Relaxed surfaces of Zn3Y4Ca2 (I4/mmm)

Miller indices refer to the conventional cell with roughly a = 3.6 Å, c = 38.9 Å. A slab's termination, or an adsorbate's site, needn't be the most stable one. Unless it was free, the lattice is the bulk crystal's, which may come from another functional.

A (001) slab (2 Ca, 4 Y and 3 Zn atoms), relaxed in r2SCAN:
9
Lattice="3.6037 0 0 0 3.6037 0 0 0 31.5425" pbc="T T F"
Ca 0 0 7.769
Y 1.802 1.802 10.557
Zn 0 0 12.248
Y 1.802 1.802 14.021
Zn 0 0 15.772
Y 1.802 1.802 17.522
Zn 0 0 19.296
Y 1.802 1.802 20.985
Ca 0 0 23.771
